Relaxed structures from a DFT study of a free-standing (210) film of 3 cation layers cut from antipolar orthorhombic (Pbca) Hf0.5Zr0.5O2; indexed on a 10.0 × 5.2 × 5.1 Å cell, Hf and Zr in alternate planes, bare

They can include metastable forms, forms that only their symmetry keeps from distorting, and reference structures, such as a clean host or a free molecule. Many lattices were held, and may come from another functional. Learned potentials proposed many of the starting structures, and made any amorphous part.

A film (6 Hf, 24 O and 6 Zr atoms), relaxed in r2SCAN+rVV10:
36
Lattice="5.0634 0 0 0 14.4991 0 0 0 19.1" pbc="T T F"
O 3.531 9.78 7.018
O 4.14 2.387 7.349
O 3.049 5.918 7.453
Zr 2.839 7.944 7.657
Zr 3.671 0.508 8.003
Hf 3.774 11.454 8.078
O 4.972 13.11 8.08
Hf 3.927 4.224 8.179
O 1.083 8.523 8.202
O 2.515 13.05 8.251
O 1.942 1.234 8.5
O 0.406 5.385 8.511
O 2.498 10.844 9.55
O 3.224 8.078 9.593
O 5.013 10.912 9.627
O 4.524 0.763 9.773
O 2.587 3.766 9.767
O 5.038 3.462 9.916
Zr 1.215 12.719 9.863
Hf 1.214 9.206 10.161
Hf 1.296 1.902 10.273
Zr 1.231 5.324 10.333
O 0.627 7.266 10.696
O 1.933 14.432 10.789
O 4.481 12.954 11.32
O 3.106 5.745 11.414
Hf 3.806 7.672 11.4
Zr 3.622 11.025 11.353
Hf 3.782 0.343 11.549
Zr 3.912 3.683 11.572
O 4.92 9.415 11.722
O 1.91 11.905 11.671
O 2.608 2.11 11.829
O 2.492 9.159 11.783
O 5.049 1.824 12.015
O 0.481 4.712 12.082

A film (6 Hf, 24 O and 6 Zr atoms), relaxed in r2SCAN+rVV10:
36
Lattice="5.0634 0 0 0 14.4991 0 0 0 18.7" pbc="T T F"
O 4.002 2.319 7
O 3.599 9.569 7
Zr 3.607 0.447 7.779
Zr 3.994 7.697 7.778
Hf 3.836 4.107 7.934
O 2.648 5.774 7.919
Hf 3.765 11.357 7.934
O 4.953 13.024 7.921
O 0.036 5.727 8.036
O 2.501 12.976 8.036
O 1.901 1.182 8.276
O 0.636 8.432 8.275
O 0.055 3.562 9.406
O 2.483 10.811 9.406
O 4.514 0.801 9.507
O 2.605 3.669 9.514
O 3.088 8.05 9.506
O 4.997 10.919 9.514
Zr 1.337 5.478 9.673
Zr 1.201 12.728 9.674
Hf 1.334 1.959 10.067
Hf 1.205 9.208 10.066
O 0.591 7.214 10.572
O 1.948 14.463 10.573
O 3.137 5.734 11.143
O 4.465 12.984 11.143
Zr 3.988 3.793 11.218
Zr 3.614 11.042 11.218
Hf 3.808 0.405 11.301
Hf 3.794 7.654 11.301
O 0.644 4.661 11.495
O 1.894 11.911 11.496
O 2.686 2.16 11.593
O 4.916 9.41 11.592
O 0.042 1.899 11.7
O 2.497 9.148 11.699

A film (6 Hf, 24 O and 6 Zr atoms), relaxed in r2SCAN+rVV10:
36
Lattice="5.0634 0 0 0 14.4991 0 0 0 18.9" pbc="T T F"
O 4.635 0.956 6.985
O 2.985 8.205 6.985
O 0.117 3.764 7.12
O 2.44 11.013 7.121
O 2.509 3.43 7.416
O 0.521 7.225 7.445
O 0.048 10.679 7.416
O 2.036 14.475 7.445
Zr 1.312 5.311 7.468
Zr 1.245 12.56 7.469
Hf 1.175 1.931 7.639
Hf 1.382 9.181 7.639
O 3.226 5.669 8.04
O 4.394 12.918 8.041
Hf 3.823 0.278 8.619
Hf 3.797 7.527 8.62
Zr 3.852 3.809 8.897
Zr 3.768 11.059 8.898
O 5.019 2.115 9.247
O 2.602 9.364 9.248
O 0.569 5.133 9.327
O 1.988 12.382 9.327
O 2.443 1.652 9.432
O 0.115 8.901 9.433
O 2.647 7.086 10.269
O 4.973 14.337 10.268
O 3.223 4.455 10.627
O 4.397 11.704 10.628
Zr 1.119 1.375 10.98
Zr 1.438 8.624 10.98
Hf 1.474 5.22 11.111
Hf 1.082 12.469 11.112
O 0.955 3.309 11.645
O 1.601 10.558 11.646
O 0.763 6.978 11.914
O 1.792 14.227 11.915
